Relaxed crystal structures

BaTa2N4 (Cmcm), relaxed in r2SCAN:
{"group": "Cmcm", "cell": {"a": 3.18, "b": 10.798, "c": 10.87}, "sites": [["Ba", "4c", 0, 0.3903, 0.25], ["Ta", "8f", 0, 0.1367, 0.0718], ["N", "4c", 0, 0.0911, 0.25], ["N", "4b", 0, 0.5, 0], ["N", "8f", 0, 0.2489, 0.5973]]}

BaLu3ZrN5 (R3m), relaxed in r2SCAN:
{"group": "R3m", "cell": {"a": 3.378, "c": 43.745}, "sites": [["Ba", "3a", 0, 0, 0], ["Zr", "3a", 0, 0, 0.4089], ["Lu", "3a", 0, 0, 0.8059], ["Lu", "3a", 0, 0, 0.2016], ["Lu", "3a", 0, 0, 0.5973], ["N", "3a", 0, 0, 0.7192], ["N", "3a", 0, 0, 0.1066], ["N", "3a", 0, 0, 0.5018], ["N", "3a", 0, 0, 0.8974], ["N", "3a", 0, 0, 0.2927]]}

BaLaTa2N5 (P4/mmm), relaxed in r2SCAN:
{"group": "P4/mmm", "cell": {"a": 4.062, "c": 8.05}, "sites": [["Ba", "1a", 0, 0, 0], ["La", "1b", 0, 0, 0.5], ["Ta", "2h", 0.5, 0.5, 0.242], ["N", "1c", 0.5, 0.5, 0], ["N", "4i", 0, 0.5, 0.2955]]}

BaLuTa2N5 (P4/mmm), relaxed in r2SCAN:
{"group": "P4/mmm", "cell": {"a": 4.001, "c": 7.726}, "sites": [["Ba", "1a", 0, 0, 0], ["Lu", "1b", 0, 0, 0.5], ["Ta", "2h", 0.5, 0.5, 0.2542], ["N", "1c", 0.5, 0.5, 0], ["N", "4i", 0, 0.5, 0.3119]]}

BaLu3ZrN5 (P21/m), relaxed in r2SCAN:
{"group": "P2_1/m", "cell": {"a": 5.858, "b": 3.378, "c": 14.639, "beta": 97.77}, "sites": [["Ba", "2e", 0.7483, 0.25, -0.0042], ["Zr", "2e", 0.1577, 0.25, 0.2152], ["Lu", "2e", 0.6563, 0.75, 0.2178], ["Lu", "2e", 0.5519, 0.25, 0.4062], ["Lu", "2e", 0.0517, 0.75, 0.4057], ["N", "2e", 0.4426, 0.25, 0.1363], ["N", "2e", 0.9775, 0.75, 0.1406], ["N", "2e", 0.857, 0.25, 0.3133], ["N", "2e", 0.3497, 0.75, 0.313], ["N", "2e", 0.2514, 0.25, 0.5003]]}

BaMgTaN3 (I4mm), relaxed in r2SCAN:
{"group": "I4mm", "cell": {"a": 4.042, "c": 10.665}, "sites": [["Ba", "2a", 0, 0, 0.743], ["Mg", "2a", 0, 0, 0.4353], ["Ta", "2a", 0, 0, 0.0559], ["N", "2a", 0, 0, 0.2321], ["N", "4b", 0, 0.5, 0.0044]]}

BaMgTaN3 (Imm2), relaxed in r2SCAN:
{"group": "Imm2", "cell": {"a": 4.137, "b": 3.933, "c": 10.696}, "sites": [["Ba", "2a", 0, 0, 0.743], ["Mg", "2a", 0, 0, 0.4342], ["Ta", "2a", 0, 0, 0.0549], ["N", "2a", 0, 0, 0.2308], ["N", "2b", 0, 0.5, 0.9915], ["N", "2b", 0, 0.5, 0.5146]]}

BaYTa2N5 (P4/mmm), relaxed in r2SCAN:
{"group": "P4/mmm", "cell": {"a": 4.018, "c": 7.797}, "sites": [["Ba", "1a", 0, 0, 0], ["Y", "1b", 0, 0, 0.5], ["Ta", "2h", 0.5, 0.5, 0.2513], ["N", "1c", 0.5, 0.5, 0], ["N", "4i", 0, 0.5, 0.3077]]}

BaBiTa2N5 (Amm2), relaxed in r2SCAN:
{"group": "Amm2", "cell": {"a": 7.951, "b": 5.75, "c": 5.754}, "sites": [["Ba", "2a", 0, 0, 0], ["Bi", "2b", 0.5, 0, 0.004], ["Ta", "4c", 0.2446, 0, 0.5015], ["N", "2a", 0, 0, 0.4983], ["N", "8f", 0.2963, 0.246, 0.235]]}
